Relaxed structures from a DFT study of the gas-phase abstraction Rh(acac)(cod) + H → Rh(CH3C(O)CHC(CH2)O)(cod) + H2; acac: acetylacetonate, cod: 1,5-cyclooctadiene

They can include metastable forms and fragments. Learned potentials proposed many of the starting structures.

A free molecule (13 C, 18 H, 2 O and 1 Rh atoms, doublet), relaxed in ωB97X-D3(BJ):
34
pbc="F F F"
Rh 0.049 0.003 0.074
C 3.375 2.702 0.016
H 3.86 3.431 -0.637
H 3.781 2.511 1.012
C 2.203 1.986 -0.412
O 1.699 1.15 0.424
C 1.712 2.265 -1.713
H 2.26 3.007 -2.295
C 0.587 1.679 -2.324
C 0.205 2.104 -3.724
H 0.892 2.851 -4.144
H -0.816 2.516 -3.706
H 0.186 1.216 -4.375
O -0.17 0.801 -1.806
C 0.727 -1.3 1.562
H 1.796 -1.086 1.676
C -0.165 -0.379 2.135
H 0.28 0.484 2.642
C -1.599 -0.718 2.523
H -1.871 -0.16 3.432
H -1.666 -1.783 2.794
C -2.589 -0.376 1.395
H -3.509 -0.985 1.479
H -2.905 0.674 1.502
C -1.974 -0.523 0.017
H -2.426 0.106 -0.76
C -1.208 -1.614 -0.423
H -1.114 -1.744 -1.507
C -0.933 -2.851 0.424
H -1.771 -3.018 1.118
H -0.904 -3.738 -0.227
C 0.396 -2.733 1.19
H 0.394 -3.378 2.088
H 1.214 -3.1 0.549

The reactants' complex (13 C, 20 H, 2 O and 1 Rh atoms, doublet), relaxed in ωB97X-D3(BJ):
36
pbc="F F F"
Rh -0.155 0.848 -0.202
C 1.734 -0.294 -3.953
H 1.646 0.711 -4.394
H 1.523 -1.049 -4.721
H 2.772 -0.407 -3.604
C 0.8 -0.391 -2.766
O 1.031 0.452 -1.844
C -0.201 -1.376 -2.768
H -0.26 -2.014 -3.65
C -1.106 -1.657 -1.716
C -2.071 -2.813 -1.892
H -3.101 -2.426 -1.837
H -1.934 -3.344 -2.843
H -1.942 -3.519 -1.057
O -1.198 -1.049 -0.615
C -0.699 2.142 1.401
H -1.114 3.043 0.936
C -1.524 1.009 1.406
H -2.514 1.113 0.951
C -1.389 -0.196 2.314
H -1.922 -0.008 3.264
H -1.915 -1.024 1.816
C 0.059 -0.638 2.608
H 0.476 -0.069 3.452
H 0.041 -1.689 2.935
C 0.991 -0.523 1.419
H 1.136 -1.425 0.816
C 1.769 0.559 1.132
H 2.517 0.445 0.34
C 1.814 1.867 1.896
H 2.254 2.622 1.226
H 2.511 1.778 2.75
C 0.445 2.38 2.384
H 0.528 3.461 2.57
H 0.187 1.933 3.356
H -1.19 1.546 -1.11
